Relaxed point defects in Ni7B3 (P63mc)

Each is one defect in a periodic cell, named by the atoms that it adds and removes. Nearby atoms may have rearranged, and its site needn't be the most stable one. Unless it was free, the lattice is the bulk crystal's, which may come from another functional.

One interstitial H atom (B18HNi42), relaxed in r2SCAN with the lattice free:
61
Lattice="3.4526 -5.9801 -4.3559 -3.4526 -5.9801 -8.7118 6.9052 0 -8.7118" pbc="T T T"
Ni 5.618 -11.228 -18.736
B 6.92 -9.727 -18.438
Ni 3.448 -11.431 -17.395
Ni 4.715 -9.226 -17.41
Ni 4.73 -6.721 -16.602
B 3.475 -8.244 -16.188
H 6.905 -7.975 -15.91
Ni 3.451 -9.97 -15.218
Ni 5.605 -8.718 -15.193
Ni 6.912 -6.477 -15.193
Ni 1.279 -11.213 -14.38
Ni 3.466 -7.463 -14.369
Ni 4.746 -5.259 -14.404
B 1.503 -7.122 -14.023
B 5.415 -7.109 -13.974
B 8.4 -7.118 -13.974
Ni 5.631 -3.266 -13.054
Ni 2.188 -9.233 -13.039
Ni 0 -7.975 -13.048
Ni 6.895 -5.464 -13.017
Ni 0.005 -10.483 -12.2
Ni 2.17 -6.717 -12.2
Ni 4.732 -6.711 -12.174
Ni 3.454 -4.505 -12.246
B 1.499 -4.834 -11.866
B 3.451 -8.243 -11.848
B 5.401 -4.831 -11.833
B 8.401 -4.849 -11.848
Ni -1.277 -8.724 -10.88
Ni 1.287 -8.707 -10.88
Ni -0.01 -6.494 -10.88
Ni 6.907 -3.989 -10.862
Ni 6.912 -6.502 -10.846
Ni 4.746 -2.75 -10.837
Ni 3.461 -7.463 -10.024
Ni 2.18 -5.222 -10.048
Ni 4.729 -5.229 -10.013
Ni 6.884 -1.483 -10.048
B -1.525 -7.111 -9.726
B 1.51 -7.086 -9.726
B 5.415 -7.1 -9.667
B 3.447 -3.718 -9.618
Ni 0 -7.975 -8.804
Ni 0.012 -5.453 -8.698
Ni 1.283 -3.259 -8.661
Ni 5.632 -3.242 -8.661
Ni 3.453 -1.995 -8.65
Ni 2.174 -6.718 -7.89
Ni 4.731 -6.725 -7.844
Ni 3.445 -4.508 -7.818
Ni 5.633 -0.745 -7.818
B -1.482 -4.863 -7.51
B 1.482 -4.87 -7.477
B 5.412 -4.853 -7.492
Ni 0 -3.986 -6.506
Ni 2.174 -2.725 -6.49
Ni 4.725 -2.737 -6.49
Ni 2.163 -5.252 -5.657
B 3.44 -3.723 -5.311
Ni 1.269 -3.26 -4.327
B -0.017 -2.267 -3.155

One interstitial He atom (B36HeNi84), relaxed in r2SCAN with the lattice free:
121
Lattice="0.0001 0 -8.66 0 -12.0038 0 -10.3956 6.0019 -0.0001" pbc="T T T"
Ni -2.234 -9.274 -8.651
Ni -6.941 -5.423 -8.651
Ni -1.252 -3.272 -8.651
He -6.941 0.013 -8.35
Ni -0.031 -10.513 -7.849
Ni -9.115 -6.71 -7.849
Ni -4.766 -6.71 -7.849
Ni -2.206 -6.746 -7.849
Ni -3.455 -4.511 -7.849
Ni -1.28 -0.745 -7.849
Ni -8.435 -0.85 -7.652
Ni -5.446 -0.85 -7.652
Ni -6.941 1.738 -7.652
B -3.511 -8.257 -7.485
B -1.494 -4.886 -7.485
B -8.46 -4.825 -7.485
B -5.422 -4.825 -7.485
B -6.941 -2.273 -7.45
B -1.992 1.116 -7.485
B -8.92 1.155 -7.45
B -4.961 1.155 -7.45
B -10.371 3.747 -7.485
Ni -3.469 -9.987 -6.498
Ni -1.302 -8.736 -6.5
Ni -5.609 -8.644 -6.472
Ni -6.941 -6.499 -6.5
Ni -0.11 -6.509 -6.472
Ni -6.941 -3.996 -6.498
Ni -0.017 -3.985 -6.498
Ni -9.173 -2.815 -6.472
Ni -4.708 -2.815 -6.472
Ni -2.184 -2.734 -6.5
Ni -3.376 -0.507 -6.472
Ni -8.273 3.36 -6.472
Ni -3.486 -7.46 -5.661
Ni -2.196 -5.263 -5.661
Ni -9.137 -5.245 -5.661
Ni -4.744 -5.245 -5.661
Ni 0 -1.458 -5.661
Ni -1.289 0.739 -5.661
Ni -6.941 -1.5 -5.636
Ni -8.251 0.769 -5.636
Ni -5.631 0.769 -5.636
B -8.927 -1.134 -5.387
B -4.954 -1.134 -5.387
B -6.941 2.306 -5.387
B -0.062 -9.736 -5.277
B -1.548 -7.162 -5.277
B -8.427 -7.072 -5.277
B -5.455 -7.072 -5.277
B -3.423 -3.734 -5.277
B -1.938 -1.16 -5.277
Ni -4.739 -9.227 -4.324
Ni -2.192 -9.25 -4.332
Ni -0.003 -7.986 -4.34
Ni -6.941 -5.471 -4.332
Ni -0.04 -5.465 -4.324
Ni -8.234 -3.276 -4.324
Ni -5.647 -3.276 -4.324
Ni -1.294 -3.248 -4.332
Ni -3.483 -1.984 -4.34
Ni -3.446 0.537 -4.324
Ni -9.142 2.777 -4.324
Ni -6.941 4.005 -4.34
Ni -0.013 -10.515 -3.466
Ni -9.127 -6.725 -3.466
Ni -4.755 -6.725 -3.466
Ni -2.198 -6.729 -3.466
Ni -3.473 -4.513 -3.466
Ni -8.246 -0.741 -3.545
Ni -5.635 -0.741 -3.545
Ni -1.288 -0.727 -3.466
Ni -6.941 1.52 -3.545
B -6.941 -2.251 -3.244
B -8.901 1.144 -3.244
B -4.98 1.145 -3.244
B -1.974 -10.85 -3.138
B -3.469 -8.261 -3.138
B -8.436 -4.859 -3.138
B -5.446 -4.859 -3.138
B -1.512 -4.848 -3.138
B -0.017 -2.259 -3.138
Ni -5.675 -8.713 -2.169
Ni -1.312 -8.741 -2.16
Ni -6.941 -6.487 -2.16
Ni -0.017 -6.532 -2.169
Ni -6.941 -3.965 -2.19
Ni -9.147 -2.723 -2.169
Ni -4.735 -2.723 -2.169
Ni -2.174 -2.74 -2.16
Ni -3.469 -0.53 -2.169
Ni -10.385 2.001 -2.19
Ni -3.496 2.001 -2.19
Ni -8.206 3.291 -2.169
Ni -6.941 -1.504 -1.441
Ni -8.254 0.771 -1.441
Ni -5.627 0.771 -1.441
Ni -3.49 -7.491 -1.313
Ni -2.168 -5.251 -1.313
Ni -9.113 -5.226 -1.313
Ni -4.769 -5.226 -1.313
Ni -1.318 0.751 -1.313
Ni -10.392 4.513 -1.313
B -0.025 -9.731 -1.009
B -8.441 -7.106 -1.009
B -5.44 -7.106 -1.009
B -1.526 -7.132 -1.009
B -3.46 -3.729 -1.009
B -8.898 -1.117 -0.977
B -4.984 -1.117 -0.977
B -1.96 -1.13 -1.009
B -6.941 2.272 -0.977
Ni -6.941 -7.952 -0.027
Ni -0.043 -8.009 -0.027
Ni -8.211 -3.201 -0.003
Ni -5.67 -3.201 -0.003
Ni -3.443 -2.007 -0.027
Ni -10.359 0.519 -0.003
Ni -3.522 0.519 -0.003
Ni -9.089 2.72 -0.003
Ni -4.793 2.72 -0.003

One interstitial O atom (B36Ni84O), relaxed in r2SCAN with the lattice free:
121
Lattice="0.0006 0.0004 -8.6741 0.0322 -12.0412 0.0004 -10.3797 -5.9927 0.0009" pbc="T T T"
Ni -5.66 -15.32 -8.664
Ni -3.484 -14.064 -8.66
Ni -3.448 -11.464 -8.659
Ni -4.721 -9.291 -8.655
Ni -6.887 -8.022 -8.663
Ni 0.014 -7.99 -8.664
Ni -0.002 -5.48 -8.655
Ni -1.247 -3.291 -8.659
Ni -9.092 -9.266 -8.646
Ni -2.165 -9.279 -8.646
Ni -8.189 -12.758 -7.839
Ni -5.635 -12.787 -7.843
Ni -6.908 -10.532 -7.825
Ni -2.17 -6.753 -7.826
Ni -4.738 -6.75 -7.84
Ni -3.487 -4.524 -7.843
Ni -0.002 -10.457 -7.746
Ni -9.032 -6.803 -7.746
B -8.431 -16.92 -7.54
B -6.925 -14.306 -7.484
B -8.87 -10.888 -7.488
B -4.95 -10.913 -7.487
B -3.46 -8.275 -7.488
B -5.446 -4.881 -7.485
B -1.521 -4.867 -7.488
B -1.973 -10.831 -7.384
B -10.341 -8.323 -7.384
Ni -1.191 -12.74 -7.345
Ni -6.924 -16.05 -6.531
Ni -4.727 -14.781 -6.497
Ni -9.056 -14.71 -6.499
Ni -3.506 -12.542 -6.517
Ni -3.49 -9.999 -6.485
Ni -8.185 -8.773 -6.472
Ni -5.645 -8.75 -6.493
Ni -1.285 -8.739 -6.472
Ni 0.005 -6.551 -6.494
Ni -6.862 -6.525 -6.499
Ni 0.001 -4.06 -6.485
Ni -2.209 -2.802 -6.517
Ni -9.065 -17.286 -5.688
Ni -6.904 -13.516 -5.662
Ni -8.187 -11.282 -5.671
Ni -5.651 -11.293 -5.674
Ni -3.459 -7.486 -5.672
Ni -4.752 -5.258 -5.662
Ni -2.201 -5.284 -5.674
Ni -1.309 -11.198 -5.514
Ni -10.327 -7.564 -5.513
B -10.314 -15.727 -5.366
B -1.92 -13.161 -5.432
B -8.372 -7.106 -5.366
B -4.953 -13.175 -5.298
B -8.867 -13.13 -5.318
B -6.899 -9.752 -5.287
B -5.399 -7.151 -5.318
B -1.49 -7.135 -5.288
B -3.481 -3.739 -5.298
Ni -3.414 -14.023 -4.376
Ni -8.17 -15.295 -4.344
Ni -5.613 -15.293 -4.329
Ni -10.356 -14.012 -4.344
Ni -3.52 -11.501 -4.344
Ni -9.039 -9.339 -4.306
Ni -4.746 -9.287 -4.33
Ni -2.203 -9.196 -4.307
Ni -6.908 -7.999 -4.344
Ni -6.926 -5.464 -4.345
Ni -0.01 -5.504 -4.33
Ni -1.315 -3.335 -4.345
Ni -1.309 -12.808 -3.561
Ni -10.324 -16.486 -3.53
Ni -8.189 -12.767 -3.501
Ni -5.635 -12.771 -3.487
Ni -6.908 -10.552 -3.475
Ni -9.034 -6.734 -3.53
Ni -4.746 -6.745 -3.501
Ni -2.187 -6.743 -3.476
Ni -3.472 -4.531 -3.488
B -1.938 -10.894 -3.337
B 0.001 -2.269 -3.337
B -8.394 -16.899 -3.176
B -6.906 -14.3 -3.154
B -5.432 -4.868 -3.155
B -8.882 -10.923 -3.124
B -4.955 -10.884 -3.122
B -3.495 -8.268 -3.125
B -1.498 -4.886 -3.123
Ni -6.899 -16.035 -2.189
Ni -4.722 -14.778 -2.158
Ni -9.067 -14.732 -2.175
Ni -3.49 -12.549 -2.178
Ni -10.362 -9.99 -2.203
Ni -3.428 -10.016 -2.204
Ni -8.124 -8.758 -2.155
Ni -5.608 -8.756 -2.154
Ni -1.241 -8.693 -2.156
Ni -6.886 -6.523 -2.175
Ni 0.018 -6.515 -2.155
Ni -2.208 -2.785 -2.179
Ni -1.291 -11.018 -1.492
Ni -10.162 -7.639 -1.492
Ni -9.041 -17.272 -1.343
Ni -6.916 -13.524 -1.326
Ni -8.196 -11.26 -1.3
Ni -5.626 -11.292 -1.312
Ni -3.444 -7.505 -1.3
Ni -4.765 -5.264 -1.327
Ni -2.187 -5.264 -1.313
B -10.299 -15.705 -0.952
B -2.077 -13.251 -1.027
B -4.962 -13.176 -0.983
B -8.864 -13.136 -0.988
B -6.88 -9.751 -0.968
B -8.345 -7.104 -0.953
B -5.403 -7.146 -0.989
B -1.48 -7.12 -0.968
B -3.487 -3.747 -0.984
O -0.976 -12.616 -0.581
Ni -8.212 -15.3 -0.001
Ni -6.951 -5.499 -0.001

One interstitial Zn atom (B36Ni84Zn), relaxed in r2SCAN with the lattice free:
121
Lattice="0.0085 -0.0049 -8.6874 -0.0201 -12.0434 -0.0065 -10.3998 6.0044 0.013" pbc="T T T"
Ni -4.777 -9.291 -8.667
Ni -2.224 -9.297 -8.681
Ni -6.97 -7.996 -8.684
Ni -0.061 -8.037 -8.691
Ni -6.961 -5.493 -8.674
Ni -8.242 -3.284 -8.661
Ni -1.328 -3.252 -8.655
Ni -3.487 -2.006 -8.681
Ni -9.166 -6.755 -7.87
Ni -2.234 -6.756 -7.877
Ni -3.505 -4.525 -7.857
Ni -1.314 -0.73 -7.857
Ni -0.034 -10.548 -7.849
Ni -4.782 -6.764 -7.843
Ni -5.665 -0.748 -7.827
Ni -8.271 -0.806 -7.721
Ni -6.918 1.538 -7.721
B -8.922 1.132 -7.553
B -1.989 -10.897 -7.513
B -3.488 -8.292 -7.494
B -8.463 -4.9 -7.488
B -5.457 -4.896 -7.507
B -1.544 -4.875 -7.507
B -6.929 -2.308 -7.516
B -0.031 -2.253 -7.507
B -4.947 1.126 -7.516
Ni -0.079 -6.57 -6.573
Ni -0.02 -4.007 -6.551
Ni -8.23 3.33 -6.56
Ni -3.48 -10.033 -6.53
Ni -5.635 -8.737 -6.494
Ni -1.315 -8.746 -6.514
Ni -6.983 -6.556 -6.508
Ni -6.951 -4.036 -6.524
Ni -9.152 -2.818 -6.487
Ni -4.76 -2.76 -6.523
Ni -2.21 -2.743 -6.48
Ni -3.47 -0.526 -6.523
Ni -1.318 -11.286 -5.694
Ni -3.477 -7.493 -5.681
Ni -9.15 -5.31 -5.674
Ni -4.785 -5.283 -5.687
Ni -2.27 -5.271 -5.726
Ni -6.934 -1.548 -5.69
Ni -0.05 -1.427 -5.726
Ni -8.31 0.779 -5.679
Ni -5.606 0.751 -5.69
B -8.924 -1.125 -5.483
B -6.968 2.263 -5.483
B -4.989 -1.138 -5.416
B -0.045 -9.779 -5.337
B -5.454 -7.139 -5.33
B -1.52 -7.139 -5.292
B -3.501 -3.744 -5.309
B -1.989 -1.124 -5.309
B -8.457 4.862 -5.279
Ni -0.242 -5.569 -4.454
Ni -5.642 -3.335 -4.358
Ni -10.377 -2.034 -4.373
Ni -3.504 -1.996 -4.368
Ni -3.413 0.525 -4.358
Ni -9.178 2.97 -4.441
Ni -6.907 3.976 -4.373
Ni -4.673 -9.273 -4.337
Ni -2.174 -9.275 -4.339
Ni -6.955 -5.547 -4.332
Ni -8.206 -3.383 -4.331
Ni -1.285 -3.277 -4.301
Ni -8.228 -1.036 -3.611
Ni -6.697 1.616 -3.611
Ni -0.016 -10.543 -3.509
Ni -9.164 -6.758 -3.47
Ni -4.778 -6.782 -3.502
Ni -2.229 -6.757 -3.476
Ni -3.49 -4.529 -3.487
Ni -5.639 -0.763 -3.547
Ni -1.303 -0.741 -3.487
B -1.964 -10.889 -3.172
B -5.452 -4.922 -3.166
B -6.868 -2.383 -3.164
B -4.851 1.112 -3.164
B -3.46 -8.292 -3.131
B -8.449 -4.924 -3.124
B -1.506 -4.889 -3.112
Zn -8.893 1.116 -3.149
B -10.399 3.725 -3.099
B -7.097 0.079 -2.46
Ni -3.465 -10.024 -2.163
Ni -1.303 -8.755 -2.163
Ni -5.666 -8.749 -2.153
Ni -6.97 -6.562 -2.156
Ni -0.028 -6.571 -2.168
Ni -6.951 -4.055 -2.156
Ni -4.805 -2.721 -2.175
Ni -3.527 -0.507 -2.175
Ni -8.204 3.285 -2.155
Ni -9.156 -2.786 -2.146
Ni -2.283 -2.701 -2.15
Ni -0.185 -3.912 -2.038
Ni -1.325 -11.282 -1.341
Ni -3.507 -7.507 -1.318
Ni -9.153 -5.277 -1.311
Ni -4.792 -5.279 -1.335
Ni -2.245 -5.261 -1.315
Ni -6.975 -1.518 -1.309
Ni -0.047 -1.453 -1.315
Ni -5.653 0.771 -1.309
B -0.043 -9.763 -0.981
B -5.466 -7.149 -0.975
B -1.544 -7.138 -1.001
B -3.537 -3.73 -0.987
B -4.976 -1.146 -0.95
B -2.018 -1.1 -0.987
B -8.47 4.882 -0.988
B -8.958 -1.201 -0.912
Ni -8.195 0.713 -0.948
B -6.919 2.331 -0.912
Ni -0.075 -5.484 -0.008
Ni -5.674 -3.289 0.001
Ni -3.469 0.53 0.001
Ni -9.168 2.784 0.005

One interstitial Al atom (AlB36Ni84), relaxed in r2SCAN with the lattice free:
121
Lattice="0 -0.0098 -8.6826 0 -12.0255 -0.0129 -10.4331 6.0127 0.0064" pbc="T T T"
Ni -6.969 -5.495 -8.678
Ni -8.217 -3.267 -8.674
Ni -5.681 -3.305 -8.678
Ni -1.271 -3.305 -8.678
Ni -10.402 -2.024 -8.678
Ni -10.416 0.518 -8.671
Ni -3.476 0.623 -8.665
Ni -9.168 2.746 -8.667
Ni -6.984 3.989 -8.671
Ni -3.476 -1.81 -8.568
Ni -10.421 -4.508 -7.854
Ni -4.796 -6.751 -7.832
Ni -2.156 -6.751 -7.832
Ni -9.14 -6.744 -7.841
Ni -8.245 -0.731 -7.834
Ni -5.671 -0.694 -7.83
Ni -1.281 -0.694 -7.83
Ni -6.964 1.504 -7.848
B -1.957 -10.833 -7.515
B -3.476 -8.297 -7.472
B -8.463 -4.87 -7.505
Ni -3.476 -4.577 -7.478
B -6.936 -2.246 -7.518
B -0.016 -2.246 -7.518
B -8.923 1.143 -7.499
B -4.996 1.193 -7.502
B -5.519 -4.882 -7.416
B -1.434 -4.882 -7.416
Ni -3.476 -10.008 -6.52
Ni -1.271 -8.762 -6.526
Ni -6.957 -6.519 -6.504
Ni -6.987 -3.968 -6.517
Ni -9.155 -2.721 -6.508
Ni -4.781 -2.687 -6.52
Ni -2.172 -2.687 -6.52
Ni -10.428 -0.507 -6.497
Ni -3.476 -0.474 -6.484
Ni -10.399 2.044 -6.511
Ni -8.23 3.292 -6.502
Ni -5.682 3.263 -6.513
Ni -1.284 -11.251 -5.698
Ni -3.476 -7.492 -5.662
Ni -9.146 -5.252 -5.685
Ni -6.961 -1.445 -5.705
Ni -8.24 0.761 -5.679
Ni -5.668 0.774 -5.685
Ni -10.424 4.568 -5.699
Ni -4.823 -5.254 -5.543
Ni -2.13 -5.254 -5.543
B -5.459 -7.173 -5.362
B -1.494 -7.173 -5.362
B -3.476 -3.714 -5.383
B -8.468 -7.135 -5.33
B -10.419 -3.73 -5.34
B -8.917 -1.122 -5.323
B -4.99 -1.097 -5.335
B -1.963 -1.097 -5.335
B -6.966 2.282 -5.334
Ni -2.183 -9.283 -4.363
Ni -5.72 -3.21 -4.391
Ni -1.233 -3.21 -4.391
Ni -10.418 -2.005 -4.36
Ni -3.476 -1.982 -4.379
Ni -4.77 2.743 -4.35
Ni -6.967 4.008 -4.354
Ni -7.021 -5.501 -4.333
Ni -8.224 -3.242 -4.345
Ni -10.365 0.511 -4.327
Ni -3.476 0.547 -4.313
Ni -9.161 2.771 -4.338
Ni -5.697 -0.673 -3.55
Ni -1.256 -0.673 -3.55
Ni -4.807 -6.798 -3.532
Ni -2.145 -6.798 -3.532
Ni -10.422 -4.509 -3.522
Ni -3.476 -4.425 -3.494
Ni -8.218 -0.733 -3.509
Ni -6.964 1.504 -3.516
Ni -9.168 5.28 -3.503
B -5.434 -4.86 -3.354
B -1.518 -4.86 -3.354
B -3.476 -8.271 -3.267
B -1.965 -10.865 -3.152
B -8.481 -4.855 -3.158
B -8.904 1.158 -3.152
B -6.945 -2.256 -3.118
B -0.008 -2.256 -3.118
B -4.987 1.161 -3.139
Ni -4.912 -2.574 -2.266
Ni -2.041 -2.574 -2.266
Ni -3.476 -9.98 -2.212
Ni -1.244 -8.8 -2.198
Ni -7.025 -6.603 -2.176
Ni -6.932 -4.044 -2.223
Ni -0.02 -4.044 -2.223
Ni -9.104 -2.757 -2.169
Ni -10.361 -0.59 -2.169
Ni -5.708 3.226 -2.185
Ni -8.282 3.256 -2.162
Ni -3.476 -0.509 -2.136
Ni -4.989 -5.397 -1.48
Ni -1.964 -5.397 -1.48
Ni -3.476 -7.52 -1.393
Ni -1.285 -11.255 -1.331
Ni -9.127 -5.266 -1.333
Ni -6.952 -1.455 -1.301
Ni 0 -1.455 -1.301
Ni -8.258 0.747 -1.326
Ni -5.667 0.77 -1.318
B -5.493 -7.256 -1.005
B -1.459 -7.256 -1.005
B -10.394 -3.745 -1.001
Al -3.476 -3.746 -0.978
B -8.901 -1.151 -0.966
B -6.992 2.268 -0.995
B -8.484 4.861 -0.959
B -4.984 -1.112 -0.95
B -1.969 -1.112 -0.95
B -3.476 -5.847 -0.302
Ni -4.753 -9.218 -0.018
Ni -2.199 -9.218 -0.018

One interstitial F atom (B36FNi84), relaxed in r2SCAN with the lattice free:
121
Lattice="0 0 -8.6726 0 -12.0147 0 -10.405 6.0073 0" pbc="T T T"
Ni 0 -7.989 -8.658
Ni 0 -5.499 -8.662
Ni -5.644 -3.261 -8.662
Ni -3.488 -2.016 -8.658
Ni -4.76 2.747 -8.662
Ni -6.917 3.992 -8.658
Ni -2.242 -9.16 -8.64
Ni -6.81 -5.496 -8.64
Ni -1.352 -3.372 -8.64
Ni -8.163 -3.153 -8.64
Ni -3.594 0.512 -8.64
Ni -9.052 2.636 -8.64
Ni 0 -10.482 -7.762
Ni -2.203 -6.752 -7.835
Ni -4.744 -6.733 -7.835
Ni -3.457 -4.542 -7.835
Ni -1.329 -0.769 -7.762
Ni -8.201 -0.745 -7.835
Ni -5.661 -0.726 -7.835
Ni -6.947 1.465 -7.835
Ni -9.075 5.238 -7.762
B -8.407 -4.856 -7.587
B 0 -2.308 -7.587
B -1.997 1.151 -7.587
B -3.528 -8.262 -7.431
B -1.488 -4.935 -7.431
B -5.389 -4.831 -7.431
B -6.877 -2.254 -7.431
B -8.917 1.073 -7.431
B -5.016 1.176 -7.431
Ni -1.307 -8.705 -6.486
Ni -6.883 -6.533 -6.486
Ni 0 -6.528 -6.496
Ni -6.944 -4.011 -6.508
Ni 0 -3.998 -6.508
Ni -2.214 -2.79 -6.486
Ni -9.097 -2.698 -6.486
Ni -4.753 -2.746 -6.496
Ni -3.521 -0.525 -6.486
Ni -3.46 1.996 -6.508
Ni -8.191 3.218 -6.486
Ni -5.652 3.261 -6.496
Ni -9.074 -5.241 -5.731
Ni 0 -1.538 -5.731
Ni -1.33 0.766 -5.731
Ni -3.473 -7.481 -5.623
Ni -4.74 -5.269 -5.623
Ni -2.191 -5.278 -5.623
Ni -6.931 -1.474 -5.623
Ni -8.214 0.729 -5.623
Ni -5.664 0.739 -5.623
B 0 -9.756 -5.447
B -1.957 -1.132 -5.447
B -8.447 4.875 -5.447
B -5.433 -7.156 -5.284
B -1.492 -7.137 -5.284
B -3.479 -3.734 -5.284
B -8.912 -1.13 -5.284
B -4.971 -1.149 -5.284
B -6.925 2.273 -5.284
Ni 0 -8.05 -4.352
Ni -3.434 -1.985 -4.352
Ni -6.97 4.022 -4.352
Ni -2.225 -9.27 -4.33
Ni -6.913 -5.455 -4.33
Ni 0 -5.533 -4.317
Ni -8.179 -3.262 -4.33
Ni -1.266 -3.303 -4.33
Ni -5.614 -3.243 -4.317
Ni -3.491 0.552 -4.33
Ni -9.138 2.705 -4.33
Ni -4.79 2.764 -4.317
Ni 0 -10.49 -3.667
Ni -1.322 -0.765 -3.667
Ni -9.083 5.242 -3.667
Ni -2.173 -6.788 -3.459
Ni -4.79 -6.741 -3.459
Ni -3.441 -4.498 -3.459
Ni -8.232 -0.781 -3.459
Ni -5.614 -0.734 -3.459
Ni -6.963 1.509 -3.459
B -3.5 -8.267 -3.171
B -5.407 -4.852 -3.171
B -1.497 -4.908 -3.171
B -6.904 -2.259 -3.171
B -8.908 1.099 -3.171
B -4.997 1.155 -3.171
B -8.407 -4.856 -3.132
B 0 -2.309 -3.132
B -1.997 1.152 -3.132
Ni -1.263 -8.836 -2.162
Ni -7.018 -6.506 -2.162
Ni 0 -4.069 -2.176
Ni -6.882 -3.976 -2.176
Ni -9.142 -2.828 -2.162
Ni -2.123 -2.686 -2.162
Ni -3.386 -0.498 -2.162
Ni -3.522 2.032 -2.176
Ni -8.282 3.321 -2.162
Ni 0 -6.598 -2.139
Ni -4.692 -2.711 -2.139
Ni -5.712 3.296 -2.139
F 0 -0.002 -2.044
Ni -3.502 -7.489 -1.35
Ni -2.17 -5.299 -1.35
Ni -4.732 -5.24 -1.35
Ni -6.903 -1.481 -1.35
Ni -8.234 0.709 -1.35
Ni -5.672 0.767 -1.35
Ni -8.894 -5.137 -1.073
Ni 0 -1.746 -1.073
Ni -1.51 0.87 -1.073
B -1.532 -7.196 -0.989
B -5.464 -7.092 -0.989
B -3.408 -3.739 -0.989
B -8.873 -1.189 -0.989
B -4.94 -1.085 -0.989
B -6.996 2.269 -0.989
B 0 -9.717 -0.9
B -1.991 -1.152 -0.9
B -8.413 4.856 -0.9

One interstitial Cl atom (B36ClNi84), relaxed in r2SCAN with the lattice free:
121
Lattice="0.0009 -0.0024 -8.2842 -0.0135 -12.3484 -0.0018 -10.6873 6.1624 -0.0033" pbc="T T T"
Ni -3.389 0.664 -8.203
Ni -5.985 -0.902 -7.485
Ni -2.344 -7.064 -7.436
Ni -4.955 -6.776 -7.427
Ni -10.435 -4.653 -7.413
Ni -3.394 -4.703 -7.407
Ni -8.514 -0.625 -7.418
Ni -6.979 1.491 -7.434
Ni -9.44 5.22 -7.408
B -1.742 -10.794 -7.275
B -3.856 -8.429 -7.298
B -8.529 -5.305 -7.253
B -1.417 -5.278 -7.195
B -5.442 -4.81 -7.223
B -0.248 -2.368 -7.246
B -7.396 -2.343 -7.218
Ni -1.234 -0.514 -7.218
B -5.069 0.914 -7.224
B -8.998 1.33 -7.204
Ni -3.668 -10.162 -6.283
Ni -1.113 -9.125 -6.268
Ni -5.783 -8.807 -6.269
Ni -7.303 -6.791 -6.276
Ni -0.197 -6.784 -6.267
Ni -7.141 -4.155 -6.305
Ni -9.297 -2.625 -6.27
Ni -2.182 -2.646 -6.315
Ni -3.941 -0.814 -6.306
Ni -10.672 2.015 -6.304
Ni -8.282 3.192 -6.257
Ni -4.793 -3.038 -6.243
B -2.642 0.533 -6.204
Ni -3.735 -7.68 -5.38
Ni -7.289 -1.518 -5.356
Ni -9.266 -5.597 -5.35
Ni -2.194 -5.619 -5.348
Ni -4.777 -5.324 -5.346
Ni -0.113 -1.576 -5.331
Ni -5.766 0.56 -5.329
Ni -8.313 0.861 -5.346
Ni -1.035 -11.412 -5.2
B -1.7 -7.592 -5.151
B -5.694 -7.13 -5.158
B -3.282 -3.904 -5.203
B -9.255 -0.933 -5.168
B -2.134 -0.936 -5.23
B -8.786 4.765 -5.175
B -10.327 -3.835 -5.117
B -6.847 2.292 -5.15
B -5.296 -1.478 -5.023
Ni -1.333 -3.606 -4.254
Ni -3.522 -2.124 -4.258
Ni -3.31 0.59 -4.278
Ni -2.407 -9.381 -4.205
Ni -6.928 -5.618 -4.201
Ni -8.47 -3.59 -4.192
Ni -5.987 -3.253 -4.185
Ni -10.673 -2.056 -4.233
Ni -10.485 0.563 -4.21
Ni -4.927 2.605 -4.189
Ni -9.458 2.893 -4.2
Ni -7.109 4.096 -4.232
Ni -1.342 -0.666 -3.372
Ni -2.358 -7.086 -3.285
Ni -4.938 -6.814 -3.293
Ni -3.402 -4.713 -3.314
Ni -8.511 -0.629 -3.29
Ni -6.959 1.485 -3.273
Ni -9.426 5.247 -3.303
Ni -10.457 -4.685 -3.212
B -0.221 -2.359 -3.169
Ni -5.994 -0.915 -3.233
B -1.82 -10.955 -3.128
B -3.833 -8.518 -3.07
B -8.526 -5.299 -3.073
B -1.429 -5.264 -3.105
B -5.429 -4.826 -3.1
B -7.422 -2.353 -3.059
B -4.994 0.883 -3.13
B -8.984 1.336 -3.087
Ni -1.168 -9.101 -2.155
Ni -7.122 -4.156 -2.163
Ni -4.734 -2.997 -2.153
Ni -2.192 -2.815 -2.199
Ni -3.882 -0.606 -2.196
Ni -10.663 2.011 -2.178
Ni -3.541 2.002 -2.186
Ni -5.769 -8.822 -2.132
Ni -7.299 -6.8 -2.131
Ni -0.198 -6.77 -2.134
Ni -9.321 -2.619 -2.135
Ni -8.298 3.195 -2.121
Ni -0.022 -1.656 -1.26
Ni -1.186 -11.284 -1.173
Ni -3.744 -7.665 -1.222
Ni -9.269 -5.61 -1.184
Ni -2.196 -5.591 -1.246
Ni -4.789 -5.309 -1.23
Ni -7.339 -1.518 -1.195
Ni -5.753 0.606 -1.198
Ni -8.341 0.864 -1.216
B -5.335 -1.433 -1.059
B -1.695 -7.558 -1.023
B -5.697 -7.131 -1.014
B -10.363 -3.875 -1.042
B -3.32 -3.933 -1.012
B -9.284 -0.935 -1.007
Cl -2.099 -0.926 -1.02
B -6.866 2.292 -1.031
B -8.775 4.766 -1.011
Ni -2.424 -9.331 -0.079
Ni -6.923 -5.609 -0.064
Ni -8.468 -3.568 -0.066
Ni -1.335 -3.649 -0.058
Ni -5.983 -3.248 -0.065
Ni -3.709 -2.211 -0.066
Ni -10.689 -2.086 -0.103
Ni -10.497 0.55 -0.056
Ni -4.942 2.629 -0.063
Ni -7.11 4.093 -0.091
Ni -9.463 2.881 -0.033
